Computed properties of RuInI6 (C2)

The starting structure is a guess, made by putting other elements into another crystal's structure, and relaxing or resizing it with learned potentials.

How was it computed?
VASP relaxed the cell in rev-vdW-DF2, with PBE PAW potentials (Ru_pv, In_d, I), a 450 eV cutoff, Gaussian smearing of 0.02 eV. A copy was also relaxed with the machine-learned potential MACE-MPA-0+D3(BJ).

Computing times, on virtual CPUs of a shared Intel Xeon server
Method | k-points | One run
rev-vdW-DF2 (VASP) | 4×4×4 | not given
r2SCAN+D3(BJ) (GPAW) | 4×4×4 | 8.1 min on 8 CPUs
HSE06+D3(BJ) (VASP) | 3×3×2 | not given
N12-SX (VASP) | 3×3×2 | not given
MACE-MPA-0+D3(BJ) | n/a | under 1 s on 1 CPU
PBEsol+DMFT (w2dynamics) | 6×6×6 | not given
One run is the wall time to compute the 8-atom cell from scratch, at fixed geometry with those k-points, plus any analysis of its bands, orbitals and charges, which differs between methods. DMFT's k-points and times are for primitive cells, which can have fewer atoms, and one run covers its bands and all the iterations of its loop.

rev-vdW-DF2 often misses the gap of magnetic compounds like this one. The formation energy's elemental references include the I2 molecule. The spins were started parallel, and another order may lie lower.

What does the calculation predict?
Property | rev-vdW-DF2 | MACE-MPA-0+D3(BJ)
Formation energy (eV/atom) | −0.602 | −0.649
Spin moment per atom (μB) | 0.12 | n/a
Volume per atom (Å³) | 35.68 | 34.36
Bulk modulus (GPa) | n/a | 13

It has no band gap in rev-vdW-DF2. Dynamical mean-field theory (PBEsol+DMFT in w2dynamics; U = 4.8 eV and J = 0.62 eV on Ru d; a static U of 3 eV on I p) describes the paramagnet at 600 K. Such results depend on U and J, and some true Mott insulators stay metals. The paramagnet is a bad metal, in which d electrons of Ru scatter too strongly to form quasiparticles, so it has no mass enhancement. It has unscreened d moments of up to 0.8 μB.

What is known of its stability?
At 0 K, MACE-MPA-0+D3(BJ) finds no imaginary vibration in a supercell of 64 atoms.

Where are the atoms?
The crystal is monoclinic (C2). Its primitive cell in POSCAR format:
RuInI6
1.0
3.5591 -6.1873 -0.0216
3.5591 6.1873 -0.0216
-2.3266 0 6.4952
Ru In I
1 1 6
Direct
0.3334 0.6666 0
0.0016 0.9984 0
0.4141 0.0535 0.2475
0.9465 0.5859 0.7525
0.5606 0.8973 0.7613
0.1027 0.4394 0.2387
0.7194 0.7453 0.2449
0.2547 0.2806 0.7551

In has 6 I at 2.94 to 2.95 Å; Ru has 6 I at 2.69 to 2.71 Å.